Relaxed structures: Rh(001) on MoN-ended MoN(11−20) (δ-MoN structure)

The metal film is strained to fit the substrate, and the learned potential PET-MAD placed it. DFT then relaxed the substrate's upper half and the film's two nearest planes, with the rest of the film rigid.

The substrate's slab alone (48 Mo and 48 N atoms), relaxed in r2SCAN+rVV10:
96
Lattice="0 -11.2597 0 9.9133 -5.6299 0 0 0 26.9013" pbc="T T F"
N 7.589 -12.597 5.5
N 2.324 -9.783 5.5
N 7.589 -6.967 5.5
N 2.324 -4.153 5.5
Mo 7.417 -14.045 6.699
N 3.948 -12.724 6.704
Mo 2.497 -11.231 6.699
Mo 7.474 -11.222 6.731
N 5.965 -9.908 6.703
Mo 2.439 -8.409 6.731
Mo 7.417 -8.415 6.699
N 3.948 -7.094 6.704
Mo 2.497 -5.601 6.699
Mo 7.474 -5.592 6.731
N 5.965 -4.278 6.703
Mo 2.439 -2.779 6.731
N 8.922 -15.46 6.777
N 8.922 -9.83 6.777
N 0.992 -7.015 6.776
N 0.992 -1.385 6.776
Mo 5.124 -14.155 7.994
Mo 9.874 -14.073 8.04
Mo 0.04 -11.259 8.04
Mo 4.79 -11.34 7.994
Mo 5.124 -8.525 7.994
Mo 9.874 -8.443 8.04
Mo 4.79 -5.71 7.994
Mo 0.04 -5.629 8.04
N 6.64 -12.565 8.051
N 3.274 -9.75 8.051
N 6.64 -6.935 8.051
N 3.274 -4.12 8.051
Mo 7.367 -14.084 9.38
Mo 2.546 -11.269 9.38
Mo 7.367 -8.454 9.38
Mo 2.546 -5.639 9.38
N 4.131 -12.714 9.498
N 9.088 -12.714 9.497
N 0.826 -9.899 9.497
N 5.782 -9.899 9.498
N 4.131 -7.084 9.498
N 9.088 -7.084 9.497
N 0.826 -4.269 9.497
N 5.782 -4.269 9.498
Mo 7.503 -11.269 9.615
Mo 2.41 -8.454 9.615
Mo 7.503 -5.639 9.615
Mo 2.41 -2.824 9.615
N 8.251 -15.348 10.906
Mo 4.99 -14.053 10.922
N 6.616 -12.7 10.906
Mo 4.923 -11.238 10.922
Mo 9.821 -11.218 10.879
N 3.298 -9.884 10.906
N 8.251 -9.719 10.906
Mo 0.093 -8.403 10.879
Mo 4.99 -8.423 10.922
N 6.616 -7.07 10.906
N 1.662 -6.904 10.906
Mo 4.923 -5.608 10.922
Mo 9.821 -5.588 10.879
N 3.298 -4.254 10.906
Mo 0.093 -2.773 10.879
N 1.662 -1.274 10.906
N 4.077 -12.705 12.326
N 9.064 -12.743 12.337
Mo 7.475 -11.243 12.33
N 0.85 -9.927 12.337
N 5.836 -9.89 12.326
Mo 2.438 -8.428 12.331
N 4.077 -7.075 12.326
N 9.064 -7.113 12.337
Mo 7.475 -5.613 12.33
N 0.85 -4.298 12.337
N 5.836 -4.26 12.326
Mo 2.438 -2.798 12.331
Mo 7.398 -14.073 12.537
Mo 2.516 -11.258 12.537
Mo 7.398 -8.443 12.537
Mo 2.516 -5.628 12.537
Mo 9.754 -16.793 13.53
Mo 5.086 -14.006 13.541
Mo 4.827 -11.191 13.541
Mo 9.754 -11.163 13.53
Mo 5.086 -8.376 13.541
Mo 0.16 -8.348 13.53
Mo 4.827 -5.561 13.541
Mo 0.16 -2.719 13.53
N 8.373 -15.401 13.706
N 6.493 -12.583 13.673
N 3.42 -9.768 13.673
N 8.373 -9.771 13.706
N 1.54 -6.956 13.707
N 6.493 -6.953 13.673
N 3.42 -4.138 13.673
N 1.54 -1.326 13.707

The strained film alone (60 Rh atoms), relaxed in r2SCAN+rVV10:
60
Lattice="0 -11.2597 0 9.9133 -5.6299 0 0 0 26.9013" pbc="T T F"
Rh 9.426 -14.531 16.096
Rh 6.122 -12.654 16.096
Rh 8.765 -11.904 16.096
Rh 2.818 -10.778 16.096
Rh 5.461 -10.027 16.096
Rh 8.105 -9.276 16.096
Rh 2.157 -8.15 16.096
Rh 4.8 -7.4 16.096
Rh 7.444 -6.649 16.096
Rh 1.496 -5.523 16.096
Rh 4.139 -4.772 16.096
Rh 6.783 -4.022 16.096
Rh 0.835 -2.896 16.096
Rh 3.478 -2.145 16.096
Rh 0.174 -0.269 16.096
Rh 7.769 -13.592 17.879
Rh 4.465 -11.716 17.879
Rh 7.108 -10.965 17.879
Rh 9.752 -10.215 17.879
Rh 1.16 -9.839 17.879
Rh 3.804 -9.089 17.879
Rh 6.447 -8.338 17.879
Rh 9.091 -7.587 17.879
Rh 0.499 -7.212 17.879
Rh 3.143 -6.461 17.879
Rh 5.787 -5.711 17.879
Rh 8.43 -4.96 17.879
Rh 2.482 -3.834 17.879
Rh 5.126 -3.083 17.879
Rh 1.821 -1.207 17.879
Rh 9.421 -14.531 19.742
Rh 6.117 -12.655 19.742
Rh 8.76 -11.904 19.742
Rh 2.812 -10.778 19.742
Rh 5.456 -10.027 19.742
Rh 8.099 -9.277 19.742
Rh 2.151 -8.151 19.742
Rh 4.795 -7.4 19.742
Rh 7.438 -6.649 19.742
Rh 1.49 -5.524 19.742
Rh 4.134 -4.773 19.742
Rh 6.777 -4.022 19.742
Rh 0.83 -2.896 19.742
Rh 3.473 -2.146 19.742
Rh 0.169 -0.269 19.742
Rh 7.769 -13.593 21.636
Rh 4.464 -11.716 21.636
Rh 7.108 -10.966 21.636
Rh 9.752 -10.215 21.636
Rh 1.16 -9.84 21.636
Rh 3.804 -9.089 21.636
Rh 6.447 -8.338 21.636
Rh 9.091 -7.588 21.636
Rh 0.499 -7.212 21.636
Rh 3.143 -6.462 21.636
Rh 5.786 -5.711 21.636
Rh 8.43 -4.96 21.636
Rh 2.482 -3.835 21.636
Rh 5.125 -3.084 21.636
Rh 1.821 -1.207 21.636
